Relaxed structures from a DFT study of these cases:
- solid Ti(C17H29)(C7H7) (C17H29 has SMILES CC(C)c1c[c-](C(C)C)c(C(C)C)c1C(C)C, C7H7 has SMILES C1=CC=C[CH-]C=C1); molecular crystal, 4 formula units per primitive cell, hypothetical packing copied from the Zr analogue
- gaseous Ti(C17H29)(C7H7) (C17H29 has SMILES CC(C)c1c[c-](C(C)C)c(C(C)C)c1C(C)C, C7H7 has SMILES C1=CC=C[CH-]C=C1); 4 formula units per primitive cell, hypothetical packing copied from the Zr analogue

They can include metastable forms, forms that only their symmetry keeps from distorting, and reference structures, such as a clean host or a free molecule. Many lattices were held, and may come from another functional.

A free molecule (24 C, 36 H and 1 Ti atoms), relaxed in rev-vdW-DF2:
61
pbc="F F F"
H 2.672 2.556 -1.678
H 1.261 2.53 -2.759
H 2.869 2.109 -3.394
H 3.932 0.395 -1.167
H 3.264 -1.18 -1.661
H 3.945 -0.07 -2.879
H 2.279 1.783 2.782
H 1.267 1.91 4.245
H 0.71 2.614 2.701
H 0.874 -1.694 3.28
H 1.513 -0.559 4.499
H 2.382 -0.802 2.968
H -2.235 2.828 -1.203
H -1.84 3.038 -2.922
H -0.574 3.236 -1.679
H -2.888 0.796 -3.308
H -3.131 0.35 -1.607
H -2.158 -0.694 -2.662
H -3.074 2.751 1.927
H -1.492 3.124 1.192
H -1.576 2.259 2.745
H -3.807 0.365 2.195
H -2.264 -0.349 2.718
H -3.045 -0.931 1.235
H 1.49 0.044 -3.006
H -0.429 0.407 3.251
H -0.461 1.037 -2.959
H -2.733 1.2 0.115
H 1.591 -2.603 -2.523
H 2.711 -3.006 -0.474
H -0.728 -2.412 -2.922
H 1.791 -3.28 1.678
H -2.514 -2.585 -1.361
H -0.496 -3.272 2.322
H -2.401 -2.983 0.962
H 2.554 -0.028 0.698
C 2.204 2.021 -2.52
C 3.356 -0.125 -1.951
C 1.241 1.764 3.153
C 1.379 -0.729 3.419
C -1.46 2.649 -1.963
C -2.398 0.351 -2.427
C -2.054 2.368 1.76
C -2.844 -0.035 1.837
C 1.99 0.54 -2.152
C 0.576 0.419 2.798
C -1.129 1.147 -2.086
C -2.11 1.026 1.005
C 0.95 -2.843 -1.673
C 1.623 -3.087 -0.441
C -0.452 -2.724 -1.913
C 1.068 -3.254 0.861
C -1.522 -2.827 -0.977
C -0.303 -3.239 1.249
C -1.454 -3.059 0.427
C 1.533 0.206 0.4
C 1.094 0.429 -0.936
C 0.427 0.333 1.292
C -0.321 0.681 -0.885
C -0.734 0.627 0.497
Ti 0.081 -1.52 -0.125

A free molecule (24 C, 36 H and 1 Ti atoms, net moment 2 μB), relaxed in rev-vdW-DF2:
61
pbc="F F F"
H 2.776 2.574 -1.659
H 1.341 2.628 -2.707
H 2.917 2.154 -3.389
H 3.933 0.335 -1.184
H 3.175 -1.191 -1.701
H 3.913 -0.099 -2.905
H 2.271 1.854 2.814
H 1.268 1.93 4.287
H 0.693 2.669 2.766
H 0.898 -1.652 3.203
H 1.514 -0.562 4.476
H 2.401 -0.732 2.945
H -2.265 2.869 -1.2
H -1.907 3.072 -2.929
H -0.626 3.322 -1.711
H -2.848 0.766 -3.326
H -3.089 0.344 -1.616
H -2.059 -0.677 -2.637
H -3.128 2.728 1.992
H -1.565 3.182 1.26
H -1.606 2.263 2.782
H -3.803 0.3 2.135
H -2.239 -0.357 2.673
H -2.96 -0.929 1.154
H 1.468 0.14 -3.011
H -0.422 0.441 3.254
H -0.44 1.129 -2.954
H -2.728 1.259 0.114
H 1.547 -2.819 -2.55
H 2.688 -3.192 -0.491
H -0.767 -2.645 -2.932
H 1.781 -3.462 1.659
H -2.537 -2.679 -1.34
H -0.496 -3.319 2.336
H -2.414 -3.119 0.976
H 2.569 0.066 0.702
C 2.269 2.076 -2.501
C 3.326 -0.137 -1.974
C 1.237 1.813 3.192
C 1.393 -0.688 3.388
C -1.499 2.705 -1.973
C -2.348 0.362 -2.43
C -2.096 2.387 1.805
C -2.814 -0.043 1.788
C 1.995 0.6 -2.153
C 0.582 0.474 2.8
C -1.117 1.216 -2.086
C -2.108 1.072 1.004
C 0.904 -2.965 -1.678
C 1.596 -3.189 -0.427
C -0.469 -2.868 -1.902
C 1.055 -3.361 0.847
C -1.537 -2.867 -0.941
C -0.313 -3.246 1.261
C -1.46 -3.145 0.44
C 1.543 0.281 0.402
C 1.103 0.505 -0.933
C 0.435 0.408 1.293
C -0.308 0.767 -0.881
C -0.722 0.711 0.497
Ti 0.098 -1.458 -0.124

The crystal (Ti(C17H29)(C7H7)), relaxed in rev-vdW-DF2 with the lattice free:
{"group": "P2_1/c", "cell": {"a": 14.863, "b": 8.413, "c": 16.341, "beta": 91.42}, "sites": [["C", "4e", 0.0262, 0.2121, 0.8194], ["C", "4e", 0.0385, 0.2094, 0.7331], ["C", "4e", 0.0673, 0.1146, 0.8811], ["C", "4e", 0.0947, 0.1071, 0.6872], ["C", "4e", 0.1085, 0.5386, 0.9534], ["C", "4e", 0.1308, 0.5112, 0.3716], ["C", "4e", 0.1525, 0.5173, 0.2162], ["C", "4e", 0.169, 0.5697, 0.2981], ["C", "4e", 0.176, 0.008, 0.1111], ["C", "4e", 0.2027, 0.0349, 0.4581], ["C", "4e", 0.208, 0.0367, 0.299], ["C", "4e", 0.2338, 0.0989, 0.3771], ["C", "4e", 0.2627, 0.1068, 0.2381], ["C", "4e", 0.2679, 0.0419, 0.152], ["C", "4e", 0.2703, 0.5918, 0.9888], ["C", "4e", 0.3049, 0.2118, 0.365], ["C", "4e", 0.3229, 0.2168, 0.2786], ["C", "4e", 0.3231, 0.6133, 0.6567], ["C", "4e", 0.359, 0.2138, 0.9351], ["C", "4e", 0.3666, 0.0317, 0.9354], ["C", "4e", 0.3717, 0.0752, 0.6727], ["C", "4e", 0.3999, 0.1931, 0.7403], ["C", "4e", 0.4533, 0.2101, 0.4425], ["C", "4e", 0.4728, 0.194, 0.2086], ["H", "4e", 0.0073, 0.1922, 0.1992], ["H", "4e", 0.0134, 0.6877, 0.1591], ["H", "4e", 0.0545, 0.1486, 0.9444], ["H", "4e", 0.0573, 0.0483, 0.4338], ["H", "4e", 0.0905, 0.5852, 0.0139], ["H", "4e", 0.0997, 0.1352, 0.6222], ["H", "4e", 0.1056, 0.6389, 0.9099], ["H", "4e", 0.1346, 0.5695, 0.6494], ["H", "4e", 0.1376, 0.1177, 0.0991], ["H", "4e", 0.1546, 0.5499, 0.7872], ["H", "4e", 0.1587, 0.5605, 0.4284], ["H", "4e", 0.185, 0.5538, 0.5524], ["H", "4e", 0.1951, 0.57, 0.17], ["H", "4e", 0.2021, 0.133, 0.5033], ["H", "4e", 0.2231, 0.6569, 0.3066], ["H", "4e", 0.2482, 0.6438, 0.0468], ["H", "4e", 0.2745, 0.6884, 0.9433], ["H", "4e", 0.2846, 0.7048, 0.6891], ["H", "4e", 0.3, 0.5237, 0.4393], ["H", "4e", 0.3042, 0.1273, 0.1136], ["H", "4e", 0.3234, 0.2457, 0.9914], ["H", "4e", 0.3262, 0.1304, 0.6267], ["H", "4e", 0.3368, 0.5278, 0.1983], ["H", "4e", 0.3375, 0.6584, 0.5951], ["H", "4e", 0.3384, 0.5434, 0.9989], ["H", "4e", 0.3873, 0.5968, 0.6906], ["H", "4e", 0.3984, 0.5147, 0.3801], ["H", "4e", 0.408, 0.5075, 0.4887], ["H", "4e", 0.4313, 0.0315, 0.6406], ["H", "4e", 0.4324, 0.123, 0.7897], ["H", "4e", 0.4493, 0.0794, 0.441], ["H", "4e", 0.4502, 0.1333, 0.152], ["H", "4e", 0.4659, 0.7381, 0.8056], ["H", "4e", 0.4873, 0.2455, 0.5005], ["H", "4e", 0.4911, 0.103, 0.2544], ["H", "4e", 0.4963, 0.2479, 0.3921], ["Ti", "4e", 0.1726, 0.1955, 0.7963]]}
